Relaxed point defects in Ag2BePbS4 (I-4)

Each is one defect in a periodic cell, named by the atoms that it adds and removes. Nearby atoms may have rearranged, and its site needn't be the most stable one. Unless it was free, the lattice is the bulk crystal's, which may come from another functional.

One Ag vacancy (Ag15Be8Pb8S32), relaxed in r2SCAN+rVV10:
63
Lattice="-11.4603 0 0 0 -11.4603 0 5.7301 5.7301 10.5201" pbc="T T T"
Be -8.597 -8.591 0.031
Ag -5.73 -5.73 0
Ag 0 -5.73 0.016
Be -2.863 -2.87 0.031
S -9.895 -9.894 1.001
S -1.566 -1.567 1.001
S -4.141 -9.824 1.139
S -7.32 -1.636 1.139
S -7.318 -7.352 1.163
S -1.613 -7.353 1.154
S -9.847 -4.108 1.154
S -4.143 -4.108 1.163
Pb -8.644 0.031 2.54
Pb -2.816 -0.031 2.54
Ag 0.068 -8.648 2.556
Pb -8.594 -5.732 2.644
Pb -2.866 -5.728 2.644
Ag -0.068 -2.813 2.556
Ag -5.729 -8.615 2.667
Ag -5.732 -2.845 2.667
S -4.491 -6.988 4.144
S 1.229 -7.009 4.114
S -6.97 -4.472 4.144
S -1.229 -4.451 4.114
S 1.248 -1.265 4.081
S -4.455 -1.227 4.105
S -7.006 1.227 4.105
S -1.248 1.265 4.081
Be 0 0 5.213
Ag -8.575 -8.591 5.258
Be -5.73 -5.73 5.307
Be 0 -5.73 5.26
Ag -2.885 -2.869 5.258
Ag 2.861 -2.845 5.263
Be -5.73 0 5.26
Ag -2.861 2.845 5.263
S -6.995 -6.978 6.439
S -1.279 -6.959 6.406
S -4.465 -4.482 6.439
S 1.279 -4.501 6.406
S -6.957 -1.275 6.415
S -1.258 -1.24 6.376
S 1.258 1.24 6.376
S -4.503 1.275 6.415
Pb 0.002 -2.864 7.876
Ag -2.885 -0.001 7.853
Ag 2.885 0.001 7.853
Pb -0.002 2.864 7.876
Ag -2.918 -5.798 7.964
Ag 2.918 -5.663 7.964
Pb -5.761 -2.914 7.98
Pb -5.699 2.914 7.98
S -1.622 -4.117 9.366
S -4.094 -1.59 9.381
S 1.622 -1.588 9.357
S -1.622 1.588 9.357
S 4.094 1.59 9.381
S 1.622 4.117 9.366
S 4.164 -4.165 9.519
S -4.164 4.165 9.519
Ag 0 -5.73 10.504
Be 2.861 -2.867 10.489
Be -2.861 2.867 10.489
